Relaxed structures: NaBa2O6At

A uniaxial stress strained NaBa2O6At along [001]. Positive strain is tensile. Indices refer to the conventional cell of the ordered crystal (Fm-3m). The atoms and the rest of the lattice relaxed, so that the only stress is the imposed one.

NaBa2O6At (Fm-3m), relaxed in r2SCAN (VASP):
{"group": "Fm-3m", "cell": {"a": 8.489}, "sites": [["At", "4b", 0, 0, 0.5], ["Ba", "8c", 0.25, 0.25, 0.25], ["Na", "4a", 0, 0, 0], ["O", "24e", 0, 0, 0.2668]]}

NaBa2O6At (Fm-3m), -1.2% uniaxial strain along [001], relaxed in HSE06 (VASP):
{"group": "I4/mmm", "cell": {"a": 6.025, "c": 8.394}, "sites": [["At", "2b", 0, 0, 0.5], ["Ba", "4d", 0, 0.5, 0.25], ["Na", "2a", 0, 0, 0], ["O", "4e", 0, 0, 0.2671], ["O", "8h", 0.2305, 0.2305, 0.5]]}

NaBa2O6At (Fm-3m), -1.2% uniaxial strain along [001], relaxed in PBEsol (VASP):
{"group": "I4/mmm", "cell": {"a": 5.997, "c": 8.357}, "sites": [["At", "2b", 0, 0, 0.5], ["Ba", "4d", 0, 0.5, 0.25], ["Na", "2a", 0, 0, 0], ["O", "4e", 0, 0, 0.2638], ["O", "8h", 0.2344, 0.2344, 0.5]]}

NaBa2O6At (Fm-3m), -1.2% uniaxial strain along [001], relaxed in r2SCAN (VASP):
{"group": "I4/mmm", "cell": {"a": 6.02, "c": 8.387}, "sites": [["At", "2b", 0, 0, 0.5], ["Ba", "4d", 0, 0.5, 0.25], ["Na", "2a", 0, 0, 0], ["O", "4e", 0, 0, 0.265], ["O", "8h", 0.2327, 0.2327, 0.5]]}

NaBa2O6At (Fm-3m), -2.4% uniaxial strain along [001], relaxed in HSE06 (VASP):
{"group": "I4/mmm", "cell": {"a": 6.042, "c": 8.292}, "sites": [["At", "2b", 0, 0, 0.5], ["Ba", "4d", 0, 0.5, 0.25], ["Na", "2a", 0, 0, 0], ["O", "4e", 0, 0, 0.2652], ["O", "8h", 0.23, 0.23, 0.5]]}

NaBa2O6At (Fm-3m), -2.4% uniaxial strain along [001], relaxed in PBEsol (VASP):
{"group": "I4/mmm", "cell": {"a": 6.014, "c": 8.255}, "sites": [["At", "2b", 0, 0, 0.5], ["Ba", "4d", 0, 0.5, 0.25], ["Na", "2a", 0, 0, 0], ["O", "4e", 0, 0, 0.2618], ["O", "8h", 0.2337, 0.2337, 0.5]]}

NaBa2O6At (Fm-3m), -2.4% uniaxial strain along [001], relaxed in r2SCAN (VASP):
{"group": "I4/mmm", "cell": {"a": 6.037, "c": 8.286}, "sites": [["At", "2b", 0, 0, 0.5], ["Ba", "4d", 0, 0.5, 0.25], ["Na", "2a", 0, 0, 0], ["O", "4e", 0, 0, 0.2632], ["O", "8h", 0.2322, 0.2322, 0.5]]}

NaBa2O6At (Fm-3m), -3.6% uniaxial strain along [001], relaxed in HSE06 (VASP):
{"group": "I4/mmm", "cell": {"a": 6.062, "c": 8.19}, "sites": [["At", "2b", 0, 0, 0.5], ["Ba", "4d", 0, 0.5, 0.25], ["Na", "2a", 0, 0, 0], ["O", "4e", 0, 0, 0.2633], ["O", "8h", 0.2294, 0.2294, 0.5]]}

NaBa2O6At (Fm-3m), -3.6% uniaxial strain along [001], relaxed in PBEsol (VASP):
{"group": "I4/mmm", "cell": {"a": 6.031, "c": 8.154}, "sites": [["At", "2b", 0, 0, 0.5], ["Ba", "4d", 0, 0.5, 0.25], ["Na", "2a", 0, 0, 0], ["O", "4e", 0, 0, 0.2601], ["O", "8h", 0.2332, 0.2332, 0.5]]}

NaBa2O6At (Fm-3m), -3.6% uniaxial strain along [001], relaxed in r2SCAN (VASP):
{"group": "I4/mmm", "cell": {"a": 6.056, "c": 8.184}, "sites": [["At", "2b", 0, 0, 0.5], ["Ba", "4d", 0, 0.5, 0.25], ["Na", "2a", 0, 0, 0], ["O", "4e", 0, 0, 0.2614], ["O", "8h", 0.2317, 0.2317, 0.5]]}

NaBa2O6At (Fm-3m), -3.6% uniaxial strain along [001], other dimensions held, relaxed in HSE06 (VASP):
{"group": "I4/mmm", "cell": {"a": 6.008, "c": 8.19}, "sites": [["At", "2b", 0, 0, 0.5], ["Ba", "4d", 0, 0.5, 0.25], ["Na", "2a", 0, 0, 0], ["O", "4e", 0, 0, 0.2634], ["O", "8h", 0.2308, 0.2308, 0.5]]}

NaBa2O6At (Fm-3m), -3.6% uniaxial strain along [001], other dimensions held, relaxed in PBEsol (VASP):
{"group": "I4/mmm", "cell": {"a": 5.981, "c": 8.154}, "sites": [["At", "2b", 0, 0, 0.5], ["Ba", "4d", 0, 0.5, 0.25], ["Na", "2a", 0, 0, 0], ["O", "4e", 0, 0, 0.2601], ["O", "8h", 0.2345, 0.2345, 0.5]]}

NaBa2O6At (Fm-3m), -3.6% uniaxial strain along [001], other dimensions held, relaxed in r2SCAN (VASP):
{"group": "I4/mmm", "cell": {"a": 6.003, "c": 8.184}, "sites": [["At", "2b", 0, 0, 0.5], ["Ba", "4d", 0, 0.5, 0.25], ["Na", "2a", 0, 0, 0], ["O", "4e", 0, 0, 0.2615], ["O", "8h", 0.233, 0.233, 0.5]]}
